Relaxed structures from a DFT study of P at the Σ7 (0001) twist grain boundary in hcp Ru

They can include metastable forms and reference structures, such as a clean host or a free molecule. Learned potentials proposed many of the starting structures, and made any amorphous part.

A periodic cell (PRu251), relaxed in r2SCAN with the first 42 atoms held:
252
Lattice="12.3917 0 0 -6.1959 10.7316 0 0 0 25.8435" pbc="T T T"
Ru 8.261 0 1.094
Ru 2.065 3.577 1.094
Ru -4.131 7.154 1.094
Ru 5.596 0.525 1.155
Ru 2.943 1.006 1.155
Ru 0.365 1.547 1.186
Ru 10.049 2.046 1.155
Ru 7.354 2.487 1.186
Ru 4.674 3.119 1.186
Ru -0.6 4.102 1.155
Ru 9.139 4.584 1.155
Ru 6.561 5.124 1.186
Ru 3.853 5.623 1.155
Ru 1.158 6.065 1.186
Ru -1.523 6.697 1.186
Ru 5.596 7.679 1.155
Ru 2.943 8.161 1.155
Ru 0.365 8.702 1.186
Ru -2.343 9.2 1.155
Ru -5.039 9.642 1.186
Ru 4.674 10.274 1.186
Ru 4.131 0 24.749
Ru 6.796 0.525 24.688
Ru 9.449 1.006 24.688
Ru -0.365 1.547 24.658
Ru 2.343 2.046 24.688
Ru 5.038 2.487 24.658
Ru 7.718 3.119 24.658
Ru -2.065 3.577 24.749
Ru 0.6 4.102 24.688
Ru 3.253 4.584 24.688
Ru 5.831 5.124 24.658
Ru 8.539 5.623 24.688
Ru -1.158 6.065 24.658
Ru 1.522 6.697 24.658
Ru 4.131 7.154 24.749
Ru 6.796 7.679 24.688
Ru -2.943 8.161 24.688
Ru -0.365 8.702 24.658
Ru 2.343 9.2 24.688
Ru 5.038 9.642 24.658
Ru -4.674 10.274 24.658
Ru 4.13 0.001 3.3
Ru 1.484 0.496 3.256
Ru 11.22 1.04 3.256
Ru 8.563 1.527 3.254
Ru 5.881 2.045 3.256
Ru 3.236 2.552 3.257
Ru 0.591 3.076 3.254
Ru -2.066 3.578 3.306
Ru 7.681 4.072 3.255
Ru 5.024 4.617 3.256
Ru 2.368 5.105 3.257
Ru -0.315 5.622 3.256
Ru -2.961 6.13 3.254
Ru 6.786 6.654 3.257
Ru 4.13 7.155 3.301
Ru 1.485 7.65 3.256
Ru -1.172 8.194 3.256
Ru -3.829 8.683 3.258
Ru 5.881 9.198 3.256
Ru 3.235 9.706 3.256
Ru 0.59 10.23 3.257
Ru 8.26 -0.001 5.366
Ru 5.604 0.51 5.381
Ru 2.953 1.023 5.382
Ru 0.301 1.534 5.399
Ru 10.03 2.045 5.379
Ru 7.373 2.551 5.399
Ru 4.717 3.074 5.396
Ru 2.067 3.578 5.366
Ru -0.589 4.088 5.379
Ru 9.147 4.602 5.379
Ru 6.497 5.111 5.392
Ru 3.835 5.625 5.383
Ru 1.177 6.128 5.391
Ru -1.479 6.649 5.399
Ru -4.132 7.157 5.366
Ru 5.604 7.665 5.383
Ru 2.952 8.177 5.383
Ru 0.303 8.687 5.397
Ru -2.361 9.202 5.381
Ru -5.02 9.704 5.397
Ru 4.717 10.227 5.391
Ru 1.474 0.507 7.535
Ru 11.208 1.031 7.53
Ru 8.549 1.531 7.533
Ru 5.894 2.048 7.534
Ru 3.244 2.556 7.542
Ru 0.594 3.065 7.533
Ru 7.677 4.088 7.53
Ru 5.021 4.607 7.534
Ru 2.361 5.115 7.546
Ru -0.302 5.617 7.529
Ru -2.952 6.14 7.533
Ru 6.78 6.645 7.546
Ru 1.476 7.658 7.534
Ru -1.177 8.181 7.534
Ru -3.837 8.69 7.542
Ru 5.89 9.203 7.534
Ru 3.246 9.708 7.546
Ru 0.588 10.222 7.542
Ru 4.129 0.001 7.559
Ru -2.067 3.579 7.557
Ru 4.129 7.155 7.566
Ru 10.006 2.067 9.649
Ru 2.071 3.583 9.615
Ru -0.598 4.059 9.65
Ru 9.176 4.612 9.649
Ru 8.253 7.16 9.615
Ru 2.064 10.725 9.615
Ru 5.601 0.509 9.664
Ru 2.954 1.022 9.664
Ru 0.309 1.53 9.668
Ru 7.362 2.545 9.668
Ru 4.71 3.086 9.673
Ru 6.526 5.107 9.681
Ru 3.834 5.627 9.673
Ru 1.157 6.104 9.679
Ru -1.48 6.661 9.668
Ru 5.601 7.664 9.675
Ru 2.954 8.176 9.674
Ru 0.314 8.687 9.672
Ru -2.363 9.205 9.663
Ru -5.028 9.694 9.673
Ru 4.705 10.256 9.68
Ru 1.513 0.46 11.741
Ru 5.833 2.038 11.742
Ru 5.064 4.666 11.745
Ru 1.505 7.591 11.743
Ru -1.156 8.24 11.742
Ru 5.818 9.212 11.745
Ru 4.129 0.001 11.825
Ru 11.196 1.221 11.777
Ru 8.468 1.473 11.76
Ru 3.234 2.57 11.763
Ru 0.683 3.026 11.759
P -2.068 3.581 11.831
Ru 7.845 4.004 11.776
Ru 2.353 5.109 11.769
Ru -0.456 5.517 11.776
Ru -2.961 6.238 11.759
Ru 6.79 6.641 11.769
Ru 4.13 7.157 11.839
Ru -3.844 8.673 11.763
Ru 3.245 9.717 11.769
Ru 0.605 10.224 11.762
Ru 9.153 2.557 14.045
Ru -0.597 3.063 14.046
Ru 2.072 3.583 14.019
Ru -2.357 5.098 14.043
Ru 8.251 7.153 14.019
Ru 2.07 10.718 14.019
Ru 10.875 0.441 14.118
Ru 1.161 1.091 14.106
Ru 3.855 1.528 14.077
Ru 6.565 2.021 14.105
Ru 4.676 4.031 14.114
Ru 7.339 4.665 14.12
Ru 0.375 5.613 14.119
Ru 2.942 6.146 14.082
Ru 5.596 6.622 14.082
Ru -1.528 7.607 14.104
Ru 1.157 8.238 14.114
Ru 3.856 8.684 14.082
Ru 6.561 9.181 14.114
Ru -3.252 9.723 14.076
Ru -0.601 10.201 14.076
Ru 6.79 0.498 16.179
Ru 9.436 1.023 16.168
Ru -0.314 1.539 16.168
Ru 2.369 2.049 16.179
Ru 5.028 2.535 16.176
Ru 7.69 3.076 16.168
Ru -2.064 3.575 16.198
Ru 0.591 4.077 16.17
Ru 3.239 4.601 16.184
Ru 5.877 5.109 16.181
Ru 8.564 5.622 16.169
Ru -1.177 6.107 16.168
Ru 1.49 6.66 16.181
Ru 4.132 7.152 16.223
Ru 6.787 7.653 16.184
Ru -2.959 8.176 16.178
Ru -0.315 8.684 16.176
Ru 2.369 9.201 16.184
Ru 5.028 9.685 16.181
Ru -4.71 10.236 16.176
Ru -2.064 10.729 16.217
Ru 10.914 0.505 18.306
Ru 1.176 1.026 18.313
Ru 3.835 1.528 18.302
Ru 6.499 2.041 18.313
Ru 9.152 2.553 18.296
Ru -0.594 3.067 18.298
Ru 2.065 3.575 18.287
Ru 4.717 4.079 18.315
Ru 7.374 4.6 18.306
Ru -2.362 5.102 18.297
Ru 0.299 5.619 18.306
Ru 2.953 6.129 18.306
Ru 5.605 6.642 18.306
Ru 8.261 7.151 18.286
Ru -1.48 7.655 18.313
Ru 1.177 8.179 18.315
Ru 3.834 8.683 18.306
Ru 6.498 9.196 18.315
Ru -3.244 9.707 18.301
Ru -0.592 10.219 18.302
Ru 2.066 10.729 18.286
Ru 6.787 0.507 20.461
Ru 9.44 1.022 20.461
Ru -0.301 1.532 20.45
Ru 2.362 2.044 20.461
Ru 5.02 2.547 20.452
Ru 7.676 3.07 20.45
Ru -2.065 3.576 20.475
Ru 0.591 4.085 20.46
Ru 3.243 4.598 20.463
Ru 5.896 5.108 20.451
Ru 8.558 5.62 20.46
Ru -1.177 6.124 20.45
Ru 1.478 6.647 20.451
Ru 4.131 7.153 20.481
Ru 6.788 7.662 20.463
Ru -2.952 8.176 20.461
Ru -0.302 8.686 20.452
Ru 2.362 9.2 20.463
Ru 5.019 9.704 20.451
Ru -4.717 10.226 20.452
Ru -2.065 10.73 20.478
Ru 8.261 0 22.546
Ru 2.064 3.576 22.545
Ru 8.261 7.152 22.546
Ru 10.905 0.494 22.589
Ru 1.17 1.038 22.588
Ru 3.827 1.526 22.588
Ru 6.51 2.042 22.588
Ru 9.155 2.55 22.586
Ru -0.592 3.075 22.586
Ru 4.71 4.07 22.589
Ru 7.367 4.615 22.589
Ru -2.369 5.102 22.586
Ru 0.314 5.619 22.589
Ru 2.958 6.127 22.588
Ru 5.604 6.652 22.587
Ru -1.486 7.647 22.588
Ru 1.17 8.192 22.589
Ru 3.827 8.68 22.588
Ru 6.51 9.197 22.589
Ru -3.237 9.704 22.587
Ru -0.592 10.229 22.587

A periodic cell (PRu251), relaxed in r2SCAN with the first 42 atoms held:
252
Lattice="12.3917 0 0 -6.1959 10.7316 0 0 0 25.8435" pbc="T T T"
Ru 8.261 0 1.094
Ru 2.065 3.577 1.094
Ru -4.131 7.154 1.094
Ru 5.596 0.525 1.155
Ru 2.943 1.006 1.155
Ru 0.365 1.547 1.186
Ru 10.049 2.046 1.155
Ru 7.354 2.487 1.186
Ru 4.674 3.119 1.186
Ru -0.6 4.102 1.155
Ru 9.139 4.584 1.155
Ru 6.561 5.124 1.186
Ru 3.853 5.623 1.155
Ru 1.158 6.065 1.186
Ru -1.523 6.697 1.186
Ru 5.596 7.679 1.155
Ru 2.943 8.161 1.155
Ru 0.365 8.702 1.186
Ru -2.343 9.2 1.155
Ru -5.039 9.642 1.186
Ru 4.674 10.274 1.186
Ru 4.131 0 24.749
Ru 6.796 0.525 24.688
Ru 9.449 1.006 24.688
Ru -0.365 1.547 24.658
Ru 2.343 2.046 24.688
Ru 5.038 2.487 24.658
Ru 7.718 3.119 24.658
Ru -2.065 3.577 24.749
Ru 0.6 4.102 24.688
Ru 3.253 4.584 24.688
Ru 5.831 5.124 24.658
Ru 8.539 5.623 24.688
Ru -1.158 6.065 24.658
Ru 1.522 6.697 24.658
Ru 4.131 7.154 24.749
Ru 6.796 7.679 24.688
Ru -2.943 8.161 24.688
Ru -0.365 8.702 24.658
Ru 2.343 9.2 24.688
Ru 5.038 9.642 24.658
Ru -4.674 10.274 24.658
Ru 4.132 0.005 3.299
Ru 1.487 0.499 3.255
Ru 11.222 1.045 3.254
Ru 8.567 1.534 3.265
Ru 5.883 2.048 3.252
Ru 3.236 2.556 3.255
Ru 0.593 3.081 3.255
Ru -2.067 3.583 3.302
Ru 7.686 4.076 3.259
Ru 5.027 4.623 3.252
Ru 2.37 5.11 3.255
Ru -0.313 5.625 3.263
Ru -2.959 6.13 3.258
Ru 6.79 6.657 3.263
Ru 4.133 7.16 3.299
Ru 1.488 7.653 3.255
Ru -1.168 8.199 3.253
Ru -3.827 8.687 3.255
Ru 5.883 9.203 3.255
Ru 3.238 9.711 3.257
Ru 0.594 10.235 3.256
Ru 8.266 0.009 5.367
Ru 5.61 0.517 5.379
Ru 2.958 1.032 5.38
Ru 0.308 1.543 5.397
Ru 10.036 2.057 5.386
Ru 7.376 2.556 5.391
Ru 4.721 3.082 5.388
Ru 2.07 3.587 5.364
Ru -0.588 4.095 5.383
Ru 9.155 4.609 5.404
Ru 6.504 5.118 5.39
Ru 3.84 5.632 5.379
Ru 1.183 6.134 5.394
Ru -1.471 6.662 5.385
Ru -4.126 7.166 5.365
Ru 5.611 7.674 5.381
Ru 2.959 8.185 5.381
Ru 0.306 8.697 5.391
Ru -2.356 9.21 5.383
Ru -5.014 9.714 5.392
Ru 4.724 10.237 5.392
Ru 1.487 0.521 7.531
Ru 11.224 1.048 7.528
Ru 8.562 1.536 7.536
Ru 5.894 2.058 7.523
Ru 3.249 2.573 7.541
Ru 0.594 3.086 7.544
Ru -2.078 3.601 7.549
Ru 7.695 4.095 7.527
Ru 5.024 4.618 7.523
Ru 2.375 5.125 7.542
Ru -0.288 5.637 7.527
Ru -2.947 6.14 7.527
Ru 6.789 6.666 7.533
Ru 1.489 7.676 7.53
Ru -1.169 8.196 7.532
Ru -3.826 8.705 7.539
Ru 5.9 9.219 7.532
Ru 3.252 9.722 7.537
Ru 0.598 10.236 7.54
Ru 4.142 0.014 7.559
Ru 4.14 7.169 7.556
Ru 8.274 0.008 9.622
Ru 2.066 3.599 9.621
Ru 6.532 5.145 9.646
Ru -4.13 7.18 9.626
Ru 5.628 0.539 9.668
Ru 2.974 1.048 9.662
Ru 0.327 1.554 9.665
Ru 10.021 2.065 9.673
Ru 7.37 2.522 9.661
Ru 4.725 3.103 9.665
Ru -0.604 4.116 9.675
P 9.235 4.767 9.675
Ru 3.872 5.64 9.667
Ru 1.192 6.135 9.665
Ru -1.457 6.676 9.673
Ru 5.616 7.679 9.666
Ru 2.978 8.198 9.664
Ru 0.323 8.699 9.668
Ru -2.352 9.223 9.669
Ru -5.004 9.707 9.668
Ru 4.714 10.285 9.67
Ru 7.849 4.096 11.626
Ru 1.54 0.488 11.734
Ru 11.259 1.116 11.742
Ru 5.859 2.063 11.745
Ru 5.087 4.692 11.741
Ru -0.319 5.646 11.744
Ru 1.547 7.636 11.735
Ru -1.129 8.282 11.739
Ru 5.851 9.216 11.732
Ru 4.153 0.024 11.824
Ru 8.548 1.547 11.776
Ru 3.276 2.596 11.77
Ru 0.615 3.081 11.759
Ru 2.378 5.129 11.757
Ru -2.915 6.202 11.804
Ru 6.809 6.647 11.767
Ru 4.15 7.172 11.833
Ru -3.839 8.711 11.762
Ru 3.275 9.748 11.774
Ru 0.616 10.231 11.767
Ru -1.997 3.587 11.889
Ru 2.057 3.557 14.017
Ru 8.259 7.142 14.02
Ru 2.06 10.71 14.019
Ru 10.856 0.428 14.105
Ru 1.147 1.061 14.112
Ru 3.834 1.513 14.077
Ru 6.549 2.004 14.113
Ru 9.119 2.547 14.086
Ru -0.616 3.022 14.055
Ru 4.656 4.005 14.097
Ru 7.336 4.619 14.059
Ru -2.361 5.089 14.07
Ru 0.35 5.583 14.117
Ru 2.934 6.133 14.079
Ru 5.583 6.604 14.075
Ru -1.541 7.575 14.095
Ru 1.145 8.216 14.109
Ru 3.84 8.668 14.081
Ru 6.546 9.159 14.107
Ru -3.259 9.707 14.079
Ru -0.614 10.18 14.073
Ru 6.776 0.479 16.182
Ru 9.425 1.007 16.178
Ru -0.325 1.513 16.181
Ru 2.356 2.032 16.177
Ru 5.014 2.52 16.174
Ru 7.669 3.067 16.171
Ru 10.317 3.556 16.226
Ru 0.579 4.053 16.18
Ru 3.228 4.585 16.173
Ru 5.873 5.089 16.166
Ru 8.543 5.602 16.161
Ru -1.185 6.092 16.171
Ru 1.474 6.64 16.178
Ru 4.123 7.135 16.22
Ru 6.776 7.633 16.178
Ru -2.967 8.16 16.173
Ru -0.326 8.668 16.178
Ru 2.357 9.184 16.177
Ru 5.015 9.674 16.177
Ru -4.72 10.216 16.175
Ru -2.072 10.711 16.218
Ru 10.904 0.488 18.318
Ru 1.168 1.011 18.313
Ru 3.825 1.515 18.3
Ru 6.489 2.028 18.312
Ru 9.138 2.538 18.303
Ru -0.599 3.051 18.303
Ru 2.058 3.563 18.284
Ru 4.709 4.068 18.31
Ru 7.362 4.589 18.311
Ru -2.374 5.093 18.301
Ru 0.292 5.604 18.317
Ru 2.944 6.116 18.301
Ru 5.596 6.626 18.303
Ru 8.254 7.136 18.281
Ru -1.488 7.643 18.311
Ru 1.167 8.166 18.314
Ru 3.825 8.669 18.303
Ru 6.489 9.181 18.313
Ru -3.251 9.693 18.302
Ru -0.6 10.206 18.303
Ru 2.057 10.715 18.285
Ru 5.013 2.54 20.45
Ru 7.669 3.062 20.449
Ru -1.183 6.116 20.448
Ru 6.782 0.5 20.462
Ru 9.433 1.013 20.461
Ru -0.306 1.523 20.452
Ru 2.357 2.037 20.462
Ru 10.321 3.567 20.479
Ru 0.587 4.076 20.462
Ru 3.238 4.59 20.462
Ru 5.889 5.1 20.452
Ru 8.552 5.614 20.461
Ru 1.473 6.639 20.451
Ru 4.125 7.144 20.479
Ru 6.782 7.653 20.46
Ru -2.958 8.166 20.462
Ru -0.307 8.678 20.453
Ru 2.356 9.19 20.462
Ru 5.014 9.693 20.453
Ru -4.722 10.216 20.452
Ru -2.071 10.722 20.479
Ru 2.062 3.571 22.546
Ru 8.258 7.148 22.544
Ru 2.062 10.726 22.545
Ru 10.903 0.489 22.589
Ru 1.168 1.034 22.589
Ru 3.824 1.521 22.587
Ru 6.508 2.038 22.588
Ru 9.151 2.546 22.587
Ru -0.595 3.071 22.586
Ru 4.707 4.066 22.588
Ru 7.364 4.611 22.588
Ru -2.372 5.099 22.586
Ru 0.311 5.615 22.589
Ru 2.956 6.123 22.587
Ru 5.601 6.648 22.587
Ru -1.489 7.643 22.588
Ru 1.168 8.188 22.589
Ru 3.824 8.675 22.588
Ru 6.508 9.192 22.588
Ru -3.24 9.7 22.588
Ru -0.595 10.226 22.587

A periodic cell (PRu251), relaxed in r2SCAN with the first 42 atoms held:
252
Lattice="12.3917 0 0 -6.1959 10.7316 0 0 0 25.8435" pbc="T T T"
Ru 8.261 0 1.094
Ru 2.065 3.577 1.094
Ru -4.131 7.154 1.094
Ru 5.596 0.525 1.155
Ru 2.943 1.006 1.155
Ru 0.365 1.547 1.186
Ru 10.049 2.046 1.155
Ru 7.354 2.487 1.186
Ru 4.674 3.119 1.186
Ru -0.6 4.102 1.155
Ru 9.139 4.584 1.155
Ru 6.561 5.124 1.186
Ru 3.853 5.623 1.155
Ru 1.158 6.065 1.186
Ru -1.523 6.697 1.186
Ru 5.596 7.679 1.155
Ru 2.943 8.161 1.155
Ru 0.365 8.702 1.186
Ru -2.343 9.2 1.155
Ru -5.039 9.642 1.186
Ru 4.674 10.274 1.186
Ru 4.131 0 24.749
Ru 6.796 0.525 24.688
Ru 9.449 1.006 24.688
Ru -0.365 1.547 24.658
Ru 2.343 2.046 24.688
Ru 5.038 2.487 24.658
Ru 7.718 3.119 24.658
Ru -2.065 3.577 24.749
Ru 0.6 4.102 24.688
Ru 3.253 4.584 24.688
Ru 5.831 5.124 24.658
Ru 8.539 5.623 24.688
Ru -1.158 6.065 24.658
Ru 1.522 6.697 24.658
Ru 4.131 7.154 24.749
Ru 6.796 7.679 24.688
Ru -2.943 8.161 24.688
Ru -0.365 8.702 24.658
Ru 2.343 9.2 24.688
Ru 5.038 9.642 24.658
Ru -4.674 10.274 24.658
Ru 4.134 0.01 3.308
Ru 1.489 0.5 3.254
Ru 11.223 1.046 3.254
Ru 8.566 1.536 3.255
Ru 5.881 2.052 3.258
Ru 3.24 2.558 3.259
Ru 0.594 3.084 3.255
Ru -2.062 3.585 3.298
Ru 7.683 4.078 3.262
Ru 5.027 4.62 3.258
Ru 2.372 5.111 3.263
Ru -0.312 5.628 3.255
Ru -2.958 6.135 3.257
Ru 6.79 6.66 3.254
Ru 4.132 7.161 3.298
Ru 1.488 7.655 3.255
Ru -1.17 8.2 3.255
Ru -3.826 8.688 3.256
Ru 5.883 9.204 3.256
Ru 3.238 9.712 3.256
Ru 0.592 10.236 3.255
Ru 8.268 0.012 5.363
Ru 5.612 0.525 5.384
Ru 2.957 1.037 5.385
Ru 0.307 1.547 5.394
Ru 10.037 2.06 5.379
Ru 7.377 2.562 5.393
Ru 4.722 3.084 5.414
Ru 2.071 3.59 5.366
Ru -0.585 4.099 5.38
Ru 9.155 4.611 5.381
Ru 6.504 5.125 5.392
Ru 3.841 5.636 5.382
Ru 1.183 6.139 5.394
Ru -1.472 6.662 5.391
Ru -4.127 7.168 5.364
Ru 5.609 7.676 5.385
Ru 2.959 8.189 5.38
Ru 0.308 8.7 5.391
Ru -2.356 9.213 5.383
Ru -5.013 9.717 5.392
Ru 4.723 10.24 5.391
Ru 1.483 0.53 7.529
Ru 11.221 1.054 7.532
Ru 8.567 1.55 7.534
Ru 5.893 2.07 7.528
Ru 3.266 2.573 7.539
Ru 0.599 3.09 7.543
Ru 7.689 4.106 7.526
Ru 5.027 4.611 7.531
Ru 2.366 5.134 7.538
Ru -0.294 5.644 7.53
Ru -2.943 6.155 7.537
Ru 6.792 6.668 7.54
Ru 1.483 7.684 7.532
Ru -1.169 8.201 7.527
Ru -3.828 8.704 7.54
Ru 5.904 9.221 7.532
Ru 3.251 9.729 7.539
Ru 0.601 10.242 7.535
Ru 4.137 0.01 7.553
Ru -2.054 3.6 7.557
Ru 4.137 7.171 7.563
Ru 8.27 0.027 9.621
Ru 2.08 3.616 9.633
Ru -4.128 7.171 9.62
Ru 5.609 0.511 9.662
Ru 2.977 1.032 9.661
Ru 0.323 1.565 9.671
Ru 10.006 2.082 9.665
Ru 7.386 2.583 9.657
P 4.633 3.245 9.666
Ru -0.57 4.108 9.667
Ru 9.173 4.637 9.662
Ru 6.535 5.14 9.677
Ru 3.835 5.641 9.691
Ru 1.182 6.147 9.668
Ru -1.473 6.69 9.667
Ru 5.612 7.693 9.665
Ru 2.974 8.207 9.659
Ru 0.315 8.744 9.668
Ru -2.357 9.224 9.664
Ru -5.003 9.742 9.667
Ru 4.718 10.272 9.662
Ru 1.538 0.509 11.738
Ru 11.234 1.135 11.737
Ru 5.781 2.153 11.654
Ru 7.737 4.072 11.736
Ru -0.346 5.647 11.737
Ru 1.525 7.671 11.724
Ru -1.145 8.288 11.745
Ru 5.847 9.234 11.73
Ru 4.142 0.017 11.838
Ru 8.534 1.565 11.767
Ru 3.287 2.637 11.761
Ru 0.6 3.091 11.766
Ru -2.053 3.61 11.828
Ru 5.09 4.797 11.84
Ru 2.33 5.144 11.779
Ru -2.927 6.191 11.774
Ru 6.817 6.692 11.75
Ru 4.137 7.211 11.821
Ru -3.837 8.725 11.763
Ru 3.267 9.767 11.769
Ru 0.597 10.256 11.771
Ru 6.549 1.983 14.047
Ru 2.061 3.535 14.003
Ru 5.566 6.581 14.043
Ru 8.264 7.13 14.017
Ru 2.066 10.706 14.012
Ru 10.862 0.423 14.102
Ru 1.14 1.048 14.113
Ru 3.831 1.499 14.084
Ru 9.138 2.541 14.081
Ru -0.62 3.017 14.071
Ru 4.631 3.963 14.098
Ru 7.343 4.627 14.107
Ru -2.36 5.087 14.079
Ru 0.351 5.572 14.116
Ru 2.929 6.128 14.089
Ru -1.534 7.573 14.104
Ru 1.147 8.2 14.112
Ru 3.837 8.664 14.077
Ru 6.544 9.145 14.108
Ru -3.262 9.691 14.084
Ru -0.618 10.173 14.075
Ru 6.776 0.475 16.17
Ru 9.424 0.998 16.173
Ru -0.325 1.508 16.18
Ru 2.355 2.025 16.177
Ru 5.02 2.504 16.171
Ru 7.664 3.048 16.157
Ru 10.317 3.551 16.218
Ru 0.578 4.049 16.183
Ru 3.228 4.574 16.172
Ru 5.867 5.079 16.171
Ru 8.549 5.602 16.175
Ru -1.181 6.089 16.178
Ru 1.475 6.631 16.18
Ru 4.127 7.127 16.213
Ru 6.775 7.623 16.176
Ru -2.967 8.15 16.176
Ru -0.324 8.661 16.18
Ru 2.357 9.179 16.176
Ru 5.016 9.664 16.175
Ru -4.722 10.206 16.175
Ru -2.073 10.704 16.22
Ru 10.904 0.484 18.311
Ru 1.168 1.005 18.314
Ru 3.825 1.51 18.3
Ru 6.49 2.02 18.31
Ru 9.138 2.534 18.298
Ru -0.601 3.046 18.304
Ru 2.057 3.557 18.283
Ru 4.709 4.058 18.31
Ru 7.364 4.58 18.31
Ru -2.373 5.088 18.3
Ru 0.293 5.598 18.316
Ru 2.946 6.112 18.306
Ru 5.597 6.621 18.3
Ru 8.252 7.133 18.286
Ru -1.487 7.638 18.314
Ru 1.169 8.161 18.314
Ru 3.826 8.663 18.3
Ru 6.489 9.174 18.311
Ru -3.251 9.687 18.302
Ru -0.597 10.201 18.303
Ru 2.055 10.711 18.282
Ru 7.67 3.058 20.447
Ru 6.783 0.496 20.462
Ru 9.434 1.01 20.46
Ru -0.307 1.519 20.452
Ru 2.357 2.033 20.461
Ru 5.014 2.536 20.45
Ru 10.32 3.564 20.478
Ru 0.586 4.072 20.462
Ru 3.239 4.585 20.461
Ru 5.889 5.096 20.45
Ru 8.552 5.609 20.46
Ru -1.183 6.113 20.452
Ru 1.474 6.636 20.45
Ru 4.126 7.141 20.477
Ru 6.781 7.65 20.462
Ru -2.958 8.164 20.462
Ru -0.307 8.674 20.452
Ru 2.358 9.188 20.461
Ru 5.014 9.69 20.45
Ru -4.722 10.212 20.451
Ru -2.07 10.718 20.478
Ru 2.062 3.57 22.544
Ru 8.258 7.147 22.545
Ru 2.062 10.724 22.545
Ru 10.903 0.487 22.588
Ru 1.168 1.032 22.589
Ru 3.824 1.52 22.587
Ru 6.507 2.036 22.587
Ru 9.151 2.544 22.588
Ru -0.595 3.069 22.586
Ru 4.707 4.065 22.588
Ru 7.364 4.609 22.589
Ru -2.372 5.097 22.587
Ru 0.311 5.613 22.588
Ru 2.956 6.121 22.588
Ru 5.601 6.646 22.585
Ru -1.488 7.642 22.589
Ru 1.168 8.186 22.588
Ru 3.825 8.674 22.587
Ru 6.507 9.191 22.588
Ru -3.24 9.698 22.587
Ru -0.594 10.224 22.586
